Relaxed structures: amorphous SiO2/HfO2 with an oxide layer of 50% Ca and 50% Li

Each slab has the added oxide between SiO2 below and HfO2 above. Learned potentials melted, quenched and relaxed it. DFT then relaxed only its middle, for up to 12 steps.

A slab (Ca4Hf24Li4O102Si24), relaxed in r2SCAN:
158
Lattice="10.5 0 0 0 10.5 0 0 0 28" pbc="T T F"
O 7.549 8.555 5.224
O 9.002 6.321 5.405
O 10.416 8.448 5.36
O 5.518 10.246 5.568
O 6.22 2.295 5.755
Si 8.935 7.883 5.765
O 3.552 1.296 5.865
O 8.865 1.651 5.948
O 2.024 6.709 6.017
O 2.268 9.375 5.977
O 0.997 1.225 6.094
Si 5.123 1.172 6.245
O 8.237 4.099 6.215
O 0.493 4.634 6.163
Si 1.264 8.144 6.264
Si 6.49 9.203 6.303
Si 9.44 5.14 6.433
Si 2.34 0.419 6.499
Si 7.66 2.62 6.467
Si 10.136 1.412 6.918
Si 1.809 5.321 6.884
O 3.163 4.462 7.186
O 5.609 8.139 7.158
O 8.773 8.165 7.373
O 7.305 10.165 7.351
O 9.89 0.076 7.797
O 0.75 8.021 7.813
O 5.156 1.197 7.883
O 10.246 2.674 7.947
O 9.471 5.821 7.911
O 2.434 0.303 8.109
O 7.465 2.416 8.071
Si 8.641 9.618 8.075
O 1.423 5.681 8.437
O 5.323 3.706 8.583
Si 4.047 4.688 8.578
O 4.529 6.225 8.589
Si 0.167 6.698 8.609
Si 5.025 7.752 8.634
Si 6.013 2.256 8.78
O 3.753 8.69 9.05
Si 2.95 10.02 9.418
Si 10.244 2.646 9.612
O 8.329 9.504 9.641
O 6.231 7.82 9.714
O 3.319 4.49 9.999
O 10.237 7.102 10.118
O 4.003 0.433 10.213
O 0.572 1.389 10.169
O 6.167 1.793 10.295
O 8.774 2.724 10.389
O 0.22 4.032 10.391
O 1.754 9.638 10.425
Si 7.207 8.812 10.569
Li 6.498 5.543 10.884
Si 5.33 0.665 11.08
O 8.472 5.362 11.105
Si 0.912 0.252 11.306
Si 9.335 3.954 11.349
O 6.269 9.875 11.322
Si 9.24 6.808 11.414
Si 3.607 4.729 11.622
O 7.978 7.827 11.574
Li 1.326 6.872 11.779
O 5.184 4.874 11.911
O 3.019 3.291 12.221
O 10.259 10.131 12.154
O 2.022 0.941 12.34
O 2.726 5.874 12.328
O 4.775 1.218 12.469
O 10.121 6.772 12.716
Si 3.309 1.813 12.767
O 9.531 3.696 12.889
Li 5.85 4.588 13.685
Ca 0.861 2.826 13.973
Ca 10.342 9.603 14.312
O 3.253 1.968 14.377
Ca 9.297 5.527 14.566
Ca 2.449 6.136 14.68
O 7.269 4.604 14.971
O 0.411 1.035 15.093
O 5.868 1.581 15.055
O 0.784 4.668 15.121
O 1.155 8.016 15.134
Li 7.453 2.734 15.164
O 4.68 4.1 15.156
Si 4.541 2.491 15.264
Hf 6.227 4.852 16.665
O 7.321 6.634 16.717
O 4.263 2.146 16.815
O 9.919 6.271 16.845
O 4.784 6.46 16.799
O 7.287 9.754 16.801
O 9.706 2.88 16.898
O 2.033 6.143 16.915
O 4.723 9.715 16.925
O 10.181 9.702 16.91
Hf 0.52 1.236 17.036
O 1.801 2.844 16.951
O 6.892 2.826 17.023
Hf 0.735 7.86 17.047
Hf 6.025 0.93 17.17
Hf 0.723 4.534 17.215
Hf 6.063 8.116 17.334
O 2.175 0.756 18.219
O 2.297 8.199 18.266
Hf 3.25 2.792 18.444
Hf 8.414 2.882 18.442
O 7.416 4.729 18.431
Hf 3.454 6.188 18.37
Hf 8.6 6.37 18.423
Hf 8.693 9.8 18.397
Hf 3.471 9.8 18.491
O 7.481 0.998 18.621
O 4.668 4.431 18.589
O 9.953 1.048 18.845
O 2.171 4.528 18.762
O 7.461 8.111 18.785
O 4.76 1.023 18.923
O 9.921 4.571 18.885
O 4.764 7.97 18.929
O 10.008 7.996 18.863
O 3.583 2.778 20.544
O 8.835 2.781 20.534
O 3.584 6.275 20.543
O 8.835 6.274 20.533
O 3.588 9.775 20.542
O 8.838 9.773 20.533
O 0.863 2.769 20.736
O 6.11 2.774 20.739
O 0.863 6.269 20.738
O 6.112 6.272 20.739
O 0.865 9.77 20.733
O 6.113 9.772 20.735
Hf 5 1.022 21.027
Hf 10.253 1.019 21.018
Hf 4.998 4.524 21.029
Hf 10.249 4.52 21.021
Hf 5.001 8.023 21.027
Hf 10.252 8.019 21.018
Hf 2.333 2.769 22.128
Hf 7.587 2.773 22.121
Hf 2.335 6.269 22.128
Hf 7.589 6.271 22.122
Hf 2.335 9.769 22.125
Hf 7.589 9.771 22.119
O 1.188 1.018 22.549
O 3.631 1.022 22.499
O 6.443 1.022 22.549
O 8.883 1.025 22.488
O 3.628 4.524 22.502
O 8.881 4.525 22.495
O 1.188 8.021 22.549
O 3.63 8.021 22.499
O 6.442 8.024 22.55
O 8.883 8.021 22.49
O 1.187 4.517 22.551
O 6.441 4.522 22.552

A slab (Ca4Hf24Li4O102Si24), relaxed in r2SCAN:
158
Lattice="10.5 0 0 0 10.5 0 0 0 28" pbc="T T F"
O 5.884 4.93 5.371
O 6.747 2.186 5.457
O 7.482 9.965 5.524
O 4.007 6.961 5.656
O 6.456 7.503 5.669
O 4.28 2.982 5.82
O 2.395 1.121 5.939
O 2.08 8.963 5.864
Si 5.82 3.424 6.027
O 1.711 3.65 6.024
O 1.597 6.34 5.993
Si 5.43 6.338 6.099
Si 7.099 0.85 6.324
Si 2.645 7.499 6.345
Si 7.484 8.54 6.335
O 9.919 5.189 6.443
O 8.898 7.745 6.382
Si 2.865 2.581 6.46
Si 1.023 4.974 6.634
Si 1.762 10.338 6.694
O 0.201 0.15 7.024
O 5.765 0.5 7.224
O 8.332 1.097 7.344
Si 9.241 6.435 7.272
O 6.34 3.605 7.568
O 5.428 6.012 7.714
O 2.886 7.628 7.95
O 7.07 8.876 7.883
O 7.943 5.783 7.964
O 3.097 2.569 8.06
O 2.472 10.2 8.138
Si 9.657 0.679 8.154
O 1.308 4.886 8.237
Si 6.574 5.019 8.351
O 10.321 6.966 8.393
Si 6.027 9.979 8.474
O 10.076 2.051 8.948
Si 3.154 8.936 8.872
O 4.735 9.194 9.002
Si 0.448 5.75 9.36
Li 3.185 5.989 9.388
O 9.269 10.219 9.415
O 6.706 0.257 9.689
Si 3.163 2.53 9.686
O 6.554 4.694 9.919
O 10.07 4.521 10.031
O 4.173 3.689 10.123
Si 0.123 2.956 10.156
O 1.714 2.972 10.246
O 3.523 1.086 10.33
O 1.442 6.434 10.424
O 2.615 9.03 10.355
O 4.545 6.238 10.54
Si 7.99 10.053 10.488
Si 5.145 4.801 10.862
O 7.659 8.574 10.855
Ca 5.57 8.107 11.339
Si 2.985 10.357 11.301
O 10.102 2.274 11.548
O 1.505 0.298 11.812
O 7.984 0.564 11.809
Ca 7.618 3.406 12.134
Si 1.496 6.768 12.093
O 5.605 4.418 12.325
O 4.112 9.871 12.313
O 2.799 7.558 12.52
Si 0.474 1.272 12.558
O 0.158 7.519 12.662
O 1.327 5.339 12.841
O 8.261 5.282 13.006
O 9.954 0.292 13.409
Si 8.314 0.653 13.418
Li 6.424 5.88 13.431
O 1.276 2.201 13.544
O 5.588 7.569 13.466
Hf 9.91 5.836 13.726
O 8.098 2.139 13.933
Hf 3.943 8.442 13.979
Li 2.862 5.263 14.064
O 7.579 10.026 14.329
Ca 0.493 8.908 14.592
O 10.365 4.137 14.726
Si 1.071 3.054 14.899
O 2.553 9.76 14.89
O 2.602 3.601 15.114
O 3.149 6.898 15.13
O 9.44 7.135 15.18
O 5.034 9.819 15.419
Si 6.635 10.025 15.67
O 0.479 2.153 16.12
Ca 8.704 3.178 16.153
O 6.89 5.213 16.436
O 6.934 0.926 16.485
O 7.038 8.689 16.592
Hf 8.253 6.781 16.768
O 1.534 8.494 16.79
Hf 3.207 9.97 16.789
O 1.602 5.014 16.915
O 2.758 1.44 17.023
Hf 3.125 3.494 17.06
Hf 2.748 6.738 17.064
O 9.298 5.165 17.281
O 5.028 2.999 17.454
O 4.145 8.134 17.594
O 4.106 5.298 17.667
O 10.045 0.024 18.003
Hf 0.917 1.476 18.098
Hf 6.014 4.817 18.129
O 9.329 7.668 18.126
O 4.773 10.447 18.142
Hf 6.046 1.444 18.252
O 9.962 2.888 18.405
Hf 0.324 4.753 18.41
Hf 0.403 8.729 18.428
Hf 5.921 8.689 18.368
O 6.783 6.763 18.641
Li 8.844 1.23 18.801
O 7.161 3.179 18.799
O 1.994 3.282 18.786
O 1.572 6.77 18.839
O 1.988 10.21 18.788
O 7.215 10.299 18.903
O 0.665 1.51 20.461
O 5.916 1.507 20.463
O 0.661 4.997 20.472
O 5.912 4.997 20.465
O 0.663 8.496 20.461
O 5.914 8.497 20.459
O 3.185 8.494 20.65
O 3.189 1.5 20.652
O 8.44 1.503 20.66
O 3.186 4.996 20.666
O 8.437 5 20.669
O 8.437 8.501 20.657
Hf 7.322 6.749 20.948
Hf 2.074 10.247 20.938
Hf 7.324 10.252 20.947
Hf 2.07 3.247 20.951
Hf 7.321 3.251 20.953
Hf 2.069 6.744 20.951
Hf 4.655 1.497 22.043
Hf 9.909 1.501 22.046
Hf 4.657 4.995 22.048
Hf 4.654 8.494 22.038
Hf 9.905 8.5 22.044
Hf 9.905 4.999 22.055
O 0.697 3.247 22.425
O 5.945 3.249 22.422
O 5.945 6.748 22.415
O 0.696 6.752 22.422
O 5.945 10.248 22.41
O 0.697 10.252 22.406
O 3.506 3.243 22.477
O 8.758 3.249 22.482
O 3.507 6.75 22.474
O 8.756 6.755 22.476
O 3.507 10.245 22.464
O 8.758 10.25 22.474

A slab (Ca4Hf24Li4O102Si24), relaxed in r2SCAN:
158
Lattice="10.5 0 0 0 10.5 0 0 0 28" pbc="T T F"
O 0.84 8.941 5.252
O 9.098 7.178 5.494
O 3.725 9.862 5.515
O 5.346 7.885 5.571
O 6.382 10.398 5.706
O 1.665 0.791 5.819
O 8.989 4.465 5.757
O 8.192 1.866 5.912
O 4.191 5.452 5.947
O 2.261 3.598 5.983
O 6.791 5.821 5.972
Si 9.937 8.491 6.031
Si 2.143 9.735 5.956
Si 5.168 9.394 6.139
O 8.937 9.77 6.121
Si 8.383 5.905 6.241
Si 7.77 0.373 6.42
Si 5.375 6.476 6.37
Si 1.586 2.216 6.581
Si 9.028 3.075 6.608
O 0.037 2.566 6.787
Si 2.922 4.879 6.775
O 1.899 6.135 7.014
O 2.336 8.826 7.317
O 10.449 7.977 7.486
Si 1.474 7.513 7.794
O 5.347 9.317 7.767
O 8.534 5.994 7.866
O 7.542 0.557 8.015
O 2.355 1.893 7.967
O 5.153 6.781 7.967
O 8.458 3.424 8.106
O 3.437 4.273 8.206
Si 5.214 8.133 8.882
Si 2.932 2.97 9.021
Si 8.52 4.809 8.977
Li 5.37 1.183 9.337
O 1.642 7.257 9.37
Si 8.105 0.909 9.58
O 9.651 1.525 9.607
O 3.929 8.414 9.748
O 6.465 7.911 9.834
O 4.186 2.479 9.851
O 1.515 3.109 9.874
O 7.225 5.3 9.869
O 6.943 1.832 10.153
O 9.618 4.68 10.155
Si 0.435 2.054 10.487
Si 2.72 7.648 10.528
O 8.181 10.029 10.483
Si 6.971 6.691 10.778
O 1.222 0.751 11.029
Ca 5.775 3.538 11.04
O 3.211 6.45 11.429
O 8.224 7.487 11.463
O 2.188 8.836 11.459
Si 9.481 4.18 11.708
Si 8.589 9.077 11.727
O 10.377 2.837 11.812
O 5.9 6.057 11.774
O 10.217 9.152 11.891
Si 1.168 9.938 11.968
O 7.929 3.74 12.106
O 9.863 5.305 12.772
Hf 4.413 6.492 13.132
O 8.084 9.501 13.221
O 3.698 1.958 13.269
Li 1.961 1.642 13.402
O 1.446 10.278 13.504
Si 7.594 3.277 13.665
O 5.967 3.122 13.781
O 8.29 1.868 13.908
O 4.439 8.196 14.058
O 3.111 5.359 14.22
Si 4.857 1.926 14.3
Ca 10.412 8.72 14.266
Si 9.513 5.324 14.394
O 5.749 6.097 14.545
O 5.682 0.519 14.578
O 8.093 4.479 14.606
Li 2.892 9.168 14.625
Hf 7.769 0.229 14.841
O 9.449 6.815 14.931
O 1.759 7.546 15.037
O 0.119 4.363 15.073
Si 2.569 6.234 15.446
O 9.548 10.359 15.654
Hf 5.469 7.659 15.813
O 4.524 2.245 15.905
Ca 5.443 4.473 16.208
O 3.897 6.48 16.434
O 6.803 9.347 16.406
O 7.135 1.56 16.523
O 4.16 9.32 16.582
O 1.756 5.557 16.734
Hf 5.297 0.51 16.824
O 1.582 2.228 16.816
O 6.635 6.289 16.853
Ca 0.159 7.238 16.869
Hf 0.345 3.976 17.005
O 1.233 9.42 17.025
Hf 0.199 0.663 17.186
O 9.564 2.483 17.394
O 9.532 5.304 17.608
O 3.939 4.143 18.165
O 9.029 7.849 18.184
O 3.877 0.743 18.261
Hf 7.869 2.114 18.316
Hf 7.827 5.989 18.349
Hf 2.835 9.303 18.309
O 9.14 0.192 18.435
Hf 2.82 2.483 18.416
Hf 7.655 9.228 18.356
Hf 2.972 5.989 18.464
O 7.059 3.984 18.631
O 3.914 7.665 18.712
O 6.492 0.525 18.765
O 1.377 0.593 18.923
O 1.395 4.021 18.866
O 1.39 7.542 18.861
Li 10.411 8.976 18.874
O 6.618 7.64 18.976
O 2.59 2.306 20.516
O 7.839 2.317 20.508
O 2.592 5.812 20.515
O 7.842 5.803 20.507
O 2.588 9.308 20.515
O 7.837 9.305 20.507
O 0.065 2.311 20.702
O 5.312 2.31 20.702
O 0.068 5.811 20.707
O 5.315 5.809 20.7
O 0.062 9.31 20.701
O 5.311 9.31 20.703
Hf 1.182 0.56 20.998
Hf 6.428 0.56 20.99
Hf 1.185 4.06 20.998
Hf 6.436 4.06 20.993
Hf 1.184 7.561 21
Hf 6.431 7.56 20.99
Hf 3.85 2.308 22.098
Hf 9.097 2.309 22.091
Hf 3.852 5.808 22.096
Hf 9.097 5.807 22.094
Hf 3.847 9.308 22.099
Hf 9.095 9.308 22.091
O 2.556 0.558 22.47
O 4.998 0.559 22.522
O 7.805 0.561 22.456
O 10.245 0.559 22.52
O 2.561 4.061 22.468
O 5.003 4.059 22.52
O 7.808 4.062 22.469
O 10.25 4.058 22.522
O 2.558 7.561 22.471
O 5.001 7.558 22.519
O 7.806 7.557 22.459
O 10.247 7.561 22.523

A slab (Ca4Hf24Li4O102Si24), relaxed in r2SCAN:
158
Lattice="10.5 0 0 0 10.5 0 0 0 28" pbc="T T F"
O 9.739 0.756 5.224
O 1.187 9.284 5.354
O 8.251 6.157 5.636
O 9.006 8.667 5.552
O 8.738 3.546 5.651
Si 10.173 9.781 5.811
O 2.245 6.961 6.011
O 3.973 8.956 5.953
O 6.047 0.08 6.069
Si 9.345 2.083 6.135
O 5.645 2.652 6.161
O 3.972 4.904 6.16
O 6.487 8.022 6.222
Si 2.411 8.58 6.226
Si 8.047 7.609 6.349
Si 8.325 4.835 6.573
Si 5.438 9.182 6.629
O 3.032 2.526 6.679
O 0.265 2.458 6.801
Si 4.377 3.445 6.792
Si 6.451 1.424 6.873
Si 2.793 5.747 6.939
O 8.058 1.578 6.995
Si 1.647 2.975 7.433
O 1.712 4.614 7.411
O 6.914 4.845 7.42
O 10.213 9.863 7.432
O 9.506 5.06 7.685
O 2.159 9.079 7.762
O 8.411 7.379 7.958
O 3.34 6.514 8.252
O 5.422 9.258 8.272
O 5.941 1.275 8.406
O 4.755 3.789 8.353
O 0.404 7.352 8.355
Si 0.667 8.96 8.375
Si 9.608 6.411 8.584
Si 6.05 4.673 8.801
O 1.731 2.239 8.863
O 7.791 10.032 9.08
Si 6.208 10.36 9.167
O 7.124 3.829 9.74
Si 3.64 5.794 9.699
O 5.357 5.827 9.708
O 0.012 9.674 9.776
O 8.954 1.668 10.033
O 3.061 4.327 10.068
Si 9.006 10.469 10.101
O 9.388 6.288 10.153
Si 2.448 2.738 10.309
O 3.533 1.478 10.542
Si 8.202 2.988 10.641
O 3.104 6.949 10.667
O 5.649 10.424 10.69
Li 6.485 6.816 11.011
O 9.278 4.043 11.285
Si 4.237 0.359 11.482
O 8.588 9.915 11.518
O 1.59 2.875 11.603
Si 9.271 5.673 11.672
O 3.522 9.368 11.781
Li 10.385 9.369 11.946
O 7.421 2.47 11.992
Si 3.583 7.722 11.997
O 7.864 6.215 12.253
O 5.086 7.191 12.302
O 0.125 6.005 12.514
O 0.18 0.406 12.914
O 4.661 0.901 12.93
Ca 7.058 0.189 12.959
Ca 0.1 2.59 13.097
O 2.513 7.332 13.14
Si 7.291 3.344 13.408
O 6.087 4.406 13.365
Si 1.014 6.814 13.687
Hf 6.282 6.48 13.856
O 8.706 3.832 14.005
O 0.246 8.196 13.955
O 6.06 8.751 14.184
O 6.91 2.178 14.479
Ca 4.578 2.775 14.52
Ca 3.917 9.787 14.598
O 8.39 9.764 14.647
Hf 10.455 10.13 14.637
O 1.315 5.809 14.916
O 1.894 0.104 15.18
O 4.977 6.068 15.189
Si 7.319 8.737 15.238
O 9.896 1.542 15.268
O 7.695 7.153 15.252
O 4.741 1.028 15.766
Hf 8.536 2.707 15.873
O 3.493 4.006 16.623
O 10.031 4.032 16.637
O 7.008 4.663 16.681
O 6.817 9.297 16.701
Hf 1.588 5.284 16.896
O 3.577 9.389 16.935
O 0.077 9.565 16.864
Hf 5.059 5.408 17.095
Hf 1.872 10.486 17.144
O 7.394 1.792 17.237
Hf 5.775 0.632 17.317
Hf 8.752 5.417 17.411
O 3.081 6.526 17.465
O 0.224 6.586 17.527
O 1.881 1.722 18.014
O 5.487 7.097 18.145
O 8.487 7.171 18.322
Hf 10.248 8.373 18.435
Hf 3.376 3.031 18.503
Hf 3.684 8.161 18.461
O 4.829 1.715 18.57
Hf 6.997 8.418 18.569
Li 0.163 3.121 18.708
Li 6.867 3.197 18.715
O 1.722 4.364 18.783
O 1.734 9.149 18.844
O 4.997 4.398 18.869
O 5.28 9.58 18.921
O 8.639 4.385 18.974
O 8.662 9.588 18.963
O 3.429 3.122 20.594
O 6.917 3.119 20.597
O 10.404 3.121 20.591
O 3.438 8.373 20.587
O 6.928 8.37 20.592
O 10.419 8.372 20.589
O 3.424 0.401 20.78
O 6.922 0.401 20.789
O 10.419 0.399 20.782
O 3.426 5.648 20.79
O 6.922 5.65 20.795
O 10.421 5.647 20.789
Hf 1.671 4.541 21.074
Hf 5.174 4.535 21.083
Hf 8.668 4.535 21.08
Hf 1.673 9.79 21.067
Hf 5.175 9.786 21.07
Hf 8.67 9.785 21.073
Hf 3.421 1.871 22.175
Hf 6.919 1.872 22.182
Hf 10.416 1.872 22.174
Hf 3.429 7.126 22.174
Hf 6.927 7.126 22.181
Hf 10.425 7.124 22.175
O 1.663 3.171 22.541
O 1.68 8.424 22.538
O 5.179 8.422 22.55
O 1.669 0.731 22.592
O 5.166 0.726 22.598
O 8.671 0.726 22.6
O 5.168 3.169 22.559
O 8.662 3.169 22.558
O 1.675 5.984 22.598
O 5.174 5.98 22.606
O 8.678 5.979 22.604
O 8.675 8.421 22.552

A slab (Ca4Hf24Li4O102Si24), relaxed in r2SCAN:
158
Lattice="10.5 0 0 0 10.5 0 0 0 28" pbc="T T F"
O 0.157 7.94 5.45
O 8.508 2.124 5.482
O 2.84 7.321 5.532
O 8 7.351 5.493
O 0.565 1.267 5.637
O 2.162 9.77 5.646
O 5.884 2.443 5.722
O 5.411 6.386 5.697
O 9.048 9.944 5.848
O 3.276 1.653 5.853
O 7.429 4.682 5.851
Si 1.643 8.293 6.029
Si 9.534 1 6.115
Si 9.2 8.319 6.099
Si 7.337 3.072 6.156
Si 6.974 6.236 6.169
Si 1.981 0.748 6.262
Si 3.934 6.487 6.392
O 3.195 5.057 6.617
Si 4.66 1.943 6.672
O 4.979 0.571 7.487
O 1.437 8.235 7.626
O 9.583 1.3 7.719
O 9.196 7.953 7.702
O 7.467 2.858 7.764
O 4.41 3.12 7.761
O 7.012 6.582 7.77
O 4.149 7.168 7.833
O 1.915 0.639 7.907
Si 3.121 4.091 7.905
O 1.792 3.168 8.037
O 7.395 0.229 8.334
Si 8.22 1.629 8.522
Si 5.835 0.018 8.74
Si 8.152 7.243 8.73
O 5.601 8.971 8.814
Si 1.863 1.843 8.999
Si 4.315 8.131 9.078
O 3.388 4.802 9.344
Si 1.615 8.271 9.254
O 3.042 9.062 9.42
O 7.776 8.461 9.735
O 8.583 6.054 9.799
O 0.534 2.122 9.923
O 1.933 6.802 9.939
O 8.467 1.878 10.044
O 5.628 0.815 10.096
O 0.444 8.92 10.145
O 2.932 1.543 10.2
O 4.534 7.121 10.306
Si 3.313 6.032 10.37
Si 9.821 1.75 10.886
Si 7.548 8.413 11.327
O 7.326 4.204 11.408
Si 8.069 5.668 11.35
O 10.096 0.36 11.607
Si 5.936 0.574 11.661
O 6.993 6.923 11.682
Si 10.446 9.278 11.692
Si 3.109 1.571 11.859
O 3.627 5.646 11.908
O 6.418 9.491 11.857
O 8.987 8.609 12.003
O 9.423 2.742 12.114
O 7.038 1.584 12.187
O 3.135 3.153 12.206
O 4.499 0.831 12.321
Si 7.755 3.019 12.494
O 9.17 5.678 12.494
O 2.032 0.865 12.801
Li 10.306 4.233 12.813
Si 2.885 4.581 12.895
O 0.894 8.784 12.866
O 1.379 5.161 12.974
Li 0.013 6.886 13.22
Ca 4.989 7.51 13.2
Li 0.28 1.694 13.327
O 7.559 3.375 13.995
O 3.355 4.687 14.433
O 0.294 3.273 14.461
O 3.318 8.481 14.522
Hf 1.813 10.043 14.477
O 0.044 0.442 14.629
O 6.287 6.585 14.583
Ca 8.122 5.3 14.846
Hf 1.28 4.914 15.098
O 10.313 6.33 15.168
Li 5.098 5.255 15.282
O 2.136 0.913 15.971
Hf 0.011 1.884 16.065
O 8.662 0.987 16.371
O 5.707 3.848 16.442
O 1.596 8.956 16.375
O 5.576 1.207 16.473
O 8.962 3.566 16.521
Ca 6.858 7.783 16.5
Hf 3.55 7.937 16.534
O 5.124 9.134 16.534
Ca 3.723 2.455 16.604
O 1.59 3.583 16.6
O 8.975 8.673 16.569
O 2.047 6.259 16.665
Hf 7.174 2.287 16.862
Hf 0.106 7.632 16.866
O 4.761 6.424 17.005
O 7.454 5.899 17.494
O 0.183 0.868 17.891
Hf 5.581 4.969 18.047
Hf 8.828 10.161 18.025
O 10.44 6.089 18.117
Hf 1.917 10.331 18.069
Hf 5.419 10.403 18.061
Hf 8.927 4.721 18.165
Hf 1.731 4.825 18.178
O 3.596 0.881 18.3
O 7.194 0.976 18.412
O 3.339 8.73 18.446
O 3.646 4.048 18.466
O 7.091 8.972 18.539
O 7.157 3.582 18.601
O 0.144 8.873 18.578
O 0.161 3.628 18.682
O 1.867 4.823 20.231
O 5.364 4.83 20.229
O 8.866 4.824 20.227
O 1.868 10.071 20.23
O 5.365 10.079 20.227
O 8.863 10.075 20.228
O 1.865 2.294 20.423
O 5.365 2.302 20.421
O 8.866 2.297 20.423
O 1.865 7.544 20.425
O 8.866 7.547 20.418
O 5.365 7.552 20.428
Hf 0.116 3.411 20.713
Hf 3.614 3.414 20.712
Hf 7.116 3.415 20.71
Hf 0.116 8.66 20.71
Hf 3.614 8.663 20.715
Hf 7.116 8.665 20.711
Hf 1.865 0.825 21.815
Hf 5.365 0.829 21.811
Hf 8.864 0.826 21.813
Hf 1.865 6.074 21.816
Hf 5.364 6.078 21.816
Hf 8.865 6.077 21.81
O 0.115 1.972 22.242
O 3.614 1.974 22.239
O 7.114 1.976 22.236
O 0.115 4.781 22.184
O 3.616 4.782 22.187
O 7.115 4.783 22.184
O 0.112 7.223 22.239
O 3.613 7.224 22.243
O 7.118 7.225 22.238
O 0.113 10.031 22.181
O 3.616 10.032 22.188
O 7.115 10.033 22.186

A slab (Ca4Hf24Li4O102Si24), relaxed in r2SCAN:
158
Lattice="10.5 0 0 0 10.5 0 0 0 28" pbc="T T F"
O 2.934 7.616 5.026
O 2.021 5.082 5.18
O 2.283 10.496 5.394
O 10.009 3.853 5.545
O 4.697 5.555 5.584
Si 3.159 6.142 5.71
O 1.854 2.555 5.8
O 7.084 4.106 5.8
Si 2.674 8.983 5.908
Si 1.091 3.98 5.978
O 6.705 0.15 6.159
Si 2.622 1.268 6.378
O 4.266 1.364 6.366
Si 8.585 3.684 6.391
O 9.384 10.019 6.355
Si 6.032 5.204 6.474
O 4.204 9.258 6.485
O 8.49 2.088 6.735
O 6.965 6.523 6.728
O 1.292 8.655 6.739
Si 5.177 0.056 6.765
Si 8.154 0.487 6.886
O 9.471 7.399 6.958
Si 10.236 8.835 7.151
O 2.877 6.383 7.297
O 1.141 4.42 7.544
O 8.774 4.814 7.572
Si 8.352 6.4 7.59
O 2.164 1.002 7.938
O 5.543 4.683 7.948
O 5.476 10.496 8.328
Si 2.068 5.465 8.361
O 8.065 0.122 8.464
O 10.206 9.215 8.731
O 4.298 2.312 8.907
Si 4.689 3.891 9.08
O 3.212 4.555 9.148
O 8.102 6.788 9.149
Li 1.792 10.2 9.157
Li 4.728 8.8 9.34
Li 2.298 2.373 9.362
O 1.232 6.296 9.394
Si 4.656 0.813 9.543
Si 9.116 10.097 9.594
O 3.566 10.244 9.972
O 9.994 0.621 10.378
O 5.588 3.938 10.432
Ca 9.96 5.683 10.373
Si 7.432 7.659 10.419
O 5.851 7.772 10.488
O 8.233 9.055 10.493
O 5.611 1.281 10.787
O 9.924 3.732 11.4
Si 5.767 2.722 11.536
O 2.256 2.589 11.564
O 8.082 6.725 11.624
Ca 0.281 1.619 12.059
O 7.216 2.743 12.233
Ca 4.595 7.506 12.482
O 2.914 5.045 12.604
O 4.639 3.032 12.667
Si 3.047 3.376 12.69
Si 9.837 4.236 12.904
O 0.313 5.639 12.858
Si 7.721 6.28 13.163
O 3.572 9.968 13.256
O 8.412 4.848 13.394
O 9.103 0.402 13.459
Si 1.835 5.914 13.477
O 6.188 6.371 13.545
O 2.461 7.41 13.509
O 6.088 0.881 13.881
Hf 7.776 1.926 13.898
O 9.957 2.955 13.893
O 5.619 8.819 14.119
O 2.492 3.113 14.237
Si 4.926 10.314 14.151
O 8.461 7.236 14.26
O 0.292 8.54 14.285
Si 9.933 9.924 14.491
Hf 2.24 9.229 14.613
O 0.841 0.316 14.717
O 1.536 5.302 14.963
Li 0.802 2.201 15.102
Hf 6.95 7.915 15.38
O 7.359 3.065 15.525
O 8.729 9.519 15.529
O 4.121 0.123 15.568
Si 2.731 4.146 15.587
O 3.859 5.342 15.655
Ca 10.112 6.377 15.709
O 4.049 2.984 16.198
Hf 5.584 4.374 16.338
O 6.539 6.185 16.308
O 3.25 8.571 16.269
O 6.255 9.671 16.456
O 1.816 3.645 16.884
Si 4.608 9.597 16.909
O 9.672 4.431 17.114
O 9.17 1.193 17.18
O 1.08 7.182 17.197
O 1.541 0.685 17.443
Hf 8.325 3.034 17.405
O 7.914 7.866 17.448
Hf 8.139 9.898 17.488
Hf 3.095 1.914 17.643
Hf 3.175 7.07 17.815
O 4.935 8.173 17.826
O 6.428 3.397 17.909
O 4.838 5.374 18.006
O 4.323 0.216 18.091
Hf 6.394 6.9 18.484
O 9.927 9.484 18.564
Hf 0.582 4.405 18.675
Hf 0.161 0.932 18.829
O 7.124 0.17 18.946
O 2.142 5.73 19
Hf 0.392 7.745 18.971
O 1.611 2.542 19.126
O 2.498 8.523 19.054
O 9.451 2.683 19.213
O 4.2 2.439 19.279
O 7.241 5.318 19.347
O 9.935 6.002 19.335
Hf 5.397 4.356 19.848
Hf 5.487 0.744 20.017
O 4.633 6.454 20.094
O 7.071 7.764 20.29
O 6.419 2.76 20.526
O 1.457 0.499 20.648
O 4.984 9.191 20.65
O 9.468 0.475 20.772
O 1.092 4.355 20.774
O 1.311 7.615 20.788
Hf 2.668 2.363 20.91
Hf 8.307 6.043 21.028
O 9.354 7.833 21.026
Hf 8.274 2.22 21.063
O 3.717 4.181 21.063
Hf 2.611 5.976 21.088
Hf 2.899 9.4 21.097
O 3.895 0.824 21.335
O 8.963 4.139 21.267
O 6.967 0.636 21.431
Hf 7.97 9.343 21.433
O 6.398 5.556 21.808
Hf 5.525 7.42 21.887
O 3.529 7.566 22.148
Hf 0.275 0.573 22.361
Hf 0.099 4.188 22.468
Hf 0.214 7.726 22.487
O 1.488 2.405 22.573
O 1.568 9.451 22.727
O 9.483 2.223 22.755
O 1.48 5.83 22.796
O 9.504 6.014 22.808
O 6.8 8.546 22.838
O 9.541 9.483 22.912
